Relaxed structures from a DFT study of H2O adsorbed on amorphous Si3N4 with 4.3 NH2 and 4.3 NH per nm²

They can include metastable forms and reference structures, such as a clean host or a free molecule. Learned potentials proposed many of the starting structures, and made any amorphous part.

A slab (H30N46OSi31), relaxed in r2SCAN+rVV10 with the first 39 atoms held:
108
Lattice="10.7284 0 0 0.5929 10.8538 0 0 0 26" pbc="T T F"
H 2.188 4.547 5
H 5.754 2.33 5.18
H 10.494 4.261 5.169
H 3.997 7.335 5.398
H 6.981 8.052 5.417
H 3.483 2.948 5.589
H 6.258 10.457 5.727
H 5.228 4.859 5.786
Si 1.007 4.577 5.898
H 1.956 8.568 6.009
H 10.335 1.802 6.179
N 3.734 6.919 6.282
Si 5.192 1.868 6.478
N 3.711 2.662 6.536
N 8.811 6.255 6.483
H 2.967 10.382 6.474
N 5.474 0.144 6.553
H 8.732 0.884 6.606
H 11.187 8.916 6.608
N 0.959 6.191 6.706
Si 7.428 7.49 6.714
N 8.138 0.096 6.828
Si 4.791 5.75 6.882
Si 2.231 7.385 6.867
N 10.335 8.554 7.019
N 1.193 3.546 7.276
Si 10.277 6.88 7.401
N 3.258 10.443 7.433
Si 10.619 2.415 7.501
N 6.178 6.616 7.522
Si 6.697 0.455 7.707
N 6.376 2.136 7.84
Si 2.889 3.427 7.774
Si 9.291 9.658 7.783
Si 8.696 4.95 7.914
N 7.897 8.588 7.904
N 9.094 3.269 7.985
N 3.942 4.813 8.137
N 2.371 7.853 8.543
Si 2.262 0.793 8.618
N 0.541 1.137 8.56
Si 3.488 9.26 8.631
Si 7.497 3.032 8.842
N 9.794 5.97 8.781
N 7.275 4.745 8.89
N 3.079 2.259 8.996
N 4.98 8.621 8.999
Si 6.636 8.92 9.04
Si 6.426 6.204 9.218
N 7.1 10.533 9.349
N 9.644 10.518 9.311
Si 3.933 5.082 9.827
N 3.426 10.557 9.812
Si 10.522 0.269 9.893
Si 1.979 7.051 10.097
N 7.023 7.6 10.116
N 5.015 6.277 10.249
N 2.31 5.328 10.287
Si 10.027 5.742 10.433
N 7.795 2.481 10.465
Si 8.422 10.319 10.513
Si 3.661 2.442 10.619
N 4.648 3.781 10.601
Si 4.717 7.939 10.623
N 0.968 9.682 10.607
N 0.394 7.031 10.75
N 10.515 4.113 10.786
N 3.038 7.982 11.139
N 4.743 1.263 11.242
N 10.485 1.358 11.265
Si 9.438 2.772 11.266
N 8.989 8.845 11.342
Si 4.379 10.702 11.272
Si 1.431 4.233 11.365
Si 10.652 8.554 11.388
Si 6.462 1.749 11.543
H 5.117 3.988 11.479
N 8.722 6.019 11.504
N 2.222 2.697 11.573
Si 7.933 7.517 11.554
N 5.233 9.269 11.609
Si 2.15 9.356 11.826
N 7.313 0.312 11.89
Si 1.276 1.388 12.239
H 8.551 5.316 12.212
N 2.932 10.822 12.322
H 5.873 9.171 12.387
H 7.824 0.163 12.763
N 6.241 2.866 12.825
N 9.087 3.214 12.915
N 0.861 8.777 12.865
N 1.286 4.822 13.001
H 0.883 5.749 13.073
N 7.115 7.69 13.059
H 7.061 3.347 13.173
H 9.861 3.741 13.308
H 8.874 2.443 13.539
H 2.15 4.811 13.531
H 6.583 6.928 13.453
H 5.59 2.612 13.553
H 1 8.05 13.554
H 7.603 8.199 13.781
H 10.289 10.029 13.787
N 0.838 1.646 13.9
H 9.931 0.59 14.207
H 0.707 2.615 14.164
O 9.808 10.777 14.189
H 1.525 1.233 14.519

A slab (H30N46OSi31), relaxed in r2SCAN+rVV10 with the first 39 atoms held:
108
Lattice="10.7284 0 0 0.5929 10.8538 0 0 0 26" pbc="T T F"
H 2.188 4.547 5
H 5.754 2.33 5.18
H 10.494 4.261 5.169
H 3.997 7.335 5.398
H 6.981 8.052 5.417
H 3.483 2.948 5.589
H 6.258 10.457 5.727
H 5.228 4.859 5.786
Si 1.007 4.577 5.898
H 1.956 8.568 6.009
H 10.335 1.802 6.179
N 3.734 6.919 6.282
Si 5.192 1.868 6.478
N 3.711 2.662 6.536
N 8.811 6.255 6.483
H 2.967 10.382 6.474
N 5.474 0.144 6.553
H 8.732 0.884 6.606
H 11.187 8.916 6.608
N 0.959 6.191 6.706
Si 7.428 7.49 6.714
N 8.138 0.096 6.828
Si 4.791 5.75 6.882
Si 2.231 7.385 6.867
N 10.335 8.554 7.019
N 1.193 3.546 7.276
Si 10.277 6.88 7.401
N 3.258 10.443 7.433
Si 10.619 2.415 7.501
N 6.178 6.616 7.522
Si 6.697 0.455 7.707
N 6.376 2.136 7.84
Si 2.889 3.427 7.774
Si 9.291 9.658 7.783
Si 8.696 4.95 7.914
N 7.897 8.588 7.904
N 9.094 3.269 7.985
N 3.942 4.813 8.137
N 2.371 7.853 8.543
Si 2.26 0.795 8.617
N 0.538 1.139 8.564
Si 3.484 9.262 8.63
Si 7.495 3.03 8.84
N 9.805 5.958 8.788
N 7.274 4.742 8.892
N 3.078 2.264 9
N 4.978 8.63 9.001
Si 6.637 8.916 9.039
Si 6.422 6.201 9.215
N 7.101 10.53 9.342
N 9.642 10.514 9.319
Si 3.919 5.1 9.818
N 3.418 10.559 9.809
Si 10.52 0.268 9.901
Si 1.961 7.077 10.1
N 7.035 7.588 10.096
N 5.006 6.289 10.235
N 2.293 5.351 10.263
N 7.786 2.465 10.46
Si 10.036 5.75 10.452
Si 8.418 10.33 10.514
Si 3.659 2.451 10.622
N 4.634 3.804 10.619
Si 4.697 7.945 10.618
N 0.956 9.684 10.621
N 10.531 4.118 10.839
N 11.11 7.058 10.764
N 3.029 7.997 11.143
N 4.738 1.267 11.232
N 10.479 1.363 11.269
Si 9.424 2.775 11.281
Si 4.374 10.706 11.262
Si 1.466 4.258 11.368
Si 10.627 8.576 11.432
N 8.948 8.854 11.386
H 4.987 4.107 11.521
N 8.737 6.029 11.525
Si 6.445 1.773 11.55
N 2.228 2.702 11.583
Si 7.9 7.499 11.553
N 5.258 9.28 11.588
Si 2.139 9.369 11.844
N 7.38 0.387 11.893
Si 1.266 1.403 12.224
H 8.567 5.303 12.213
N 2.938 10.837 12.318
H 5.752 9.119 12.46
H 7.872 10.687 12.731
N 6.212 2.778 12.918
N 8.99 3.23 12.898
N 1.638 5.005 12.944
N 0.856 8.813 12.883
H 1.194 5.914 13.012
N 6.964 7.58 13.011
H 6.783 3.596 13.062
H 6.217 6.897 13.119
H 5.266 2.939 13.228
H 3.488 5.34 13.242
H 8.426 2.562 13.41
H 9.829 3.398 13.443
O 4.45 5.415 13.462
H 0.963 8.152 13.639
H 1.312 4.411 13.7
N 0.779 1.85 13.828
H 7.513 7.6 13.861
H 10.705 1.325 14.156
H 4.473 5.32 14.417
H 1.526 1.715 14.501

A slab (H30N46OSi31), relaxed in r2SCAN+rVV10 with the first 39 atoms held:
108
Lattice="10.7284 0 0 0.5929 10.8538 0 0 0 26" pbc="T T F"
H 2.188 4.547 5
H 5.754 2.33 5.18
H 10.494 4.261 5.169
H 3.997 7.335 5.398
H 6.981 8.052 5.417
H 3.483 2.948 5.589
H 6.258 10.457 5.727
H 5.228 4.859 5.786
Si 1.007 4.577 5.898
H 1.956 8.568 6.009
H 10.335 1.802 6.179
N 3.734 6.919 6.282
Si 5.192 1.868 6.478
N 3.711 2.662 6.536
N 8.811 6.255 6.483
H 2.967 10.382 6.474
N 5.474 0.144 6.553
H 8.732 0.884 6.606
H 11.187 8.916 6.608
N 0.959 6.191 6.706
Si 7.428 7.49 6.714
N 8.138 0.096 6.828
Si 4.791 5.75 6.882
Si 2.231 7.385 6.867
N 10.335 8.554 7.019
N 1.193 3.546 7.276
Si 10.277 6.88 7.401
N 3.258 10.443 7.433
Si 10.619 2.415 7.501
N 6.178 6.616 7.522
Si 6.697 0.455 7.707
N 6.376 2.136 7.84
Si 2.889 3.427 7.774
Si 9.291 9.658 7.783
Si 8.696 4.95 7.914
N 7.897 8.588 7.904
N 9.094 3.269 7.985
N 3.942 4.813 8.137
N 2.371 7.853 8.543
Si 2.261 0.795 8.617
N 0.539 1.138 8.562
Si 3.483 9.262 8.627
Si 7.495 3.03 8.84
N 9.801 5.964 8.788
N 7.275 4.743 8.893
N 3.078 2.263 8.999
N 4.981 8.635 8.983
Si 6.638 8.924 9.034
Si 6.421 6.201 9.213
N 7.103 10.534 9.342
N 9.644 10.518 9.315
Si 3.917 5.095 9.82
N 3.422 10.557 9.809
Si 10.523 0.267 9.898
Si 1.966 7.071 10.103
N 7.006 7.602 10.113
N 5.004 6.286 10.223
N 2.296 5.347 10.281
N 7.784 2.462 10.46
Si 10.034 5.748 10.451
Si 8.423 10.332 10.512
Si 3.656 2.449 10.623
N 4.635 3.797 10.606
Si 4.731 7.949 10.597
N 0.963 9.679 10.609
N 10.524 4.114 10.825
N 0.386 7.051 10.765
N 3.047 7.994 11.144
N 4.739 1.268 11.237
N 10.478 1.358 11.268
Si 9.426 2.773 11.276
Si 4.375 10.707 11.265
Si 1.456 4.253 11.383
Si 10.635 8.573 11.426
N 8.957 8.853 11.37
Si 6.446 1.773 11.549
H 5.048 4.066 11.492
N 8.73 6.033 11.518
N 2.225 2.698 11.582
Si 7.901 7.508 11.56
N 5.254 9.28 11.59
Si 2.143 9.375 11.837
N 7.38 0.384 11.894
Si 1.265 1.4 12.227
H 8.552 5.309 12.207
N 2.94 10.838 12.314
H 5.81 9.135 12.428
H 7.872 10.682 12.731
H 3.739 6.977 12.825
N 6.198 2.809 12.884
N 8.992 3.222 12.896
N 0.865 8.812 12.874
N 1.566 4.941 12.98
N 6.994 7.63 13.024
H 6.823 3.554 13.145
H 1.062 5.81 13.115
H 6.215 6.997 13.195
H 5.301 2.845 13.338
H 8.478 2.52 13.416
H 9.827 3.438 13.431
H 3.393 5.652 13.416
O 4.103 6.324 13.446
H 0.977 8.161 13.637
H 1.308 4.284 13.709
N 0.777 1.83 13.833
H 7.547 7.706 13.867
H 10.69 1.32 14.152
H 1.515 1.679 14.511
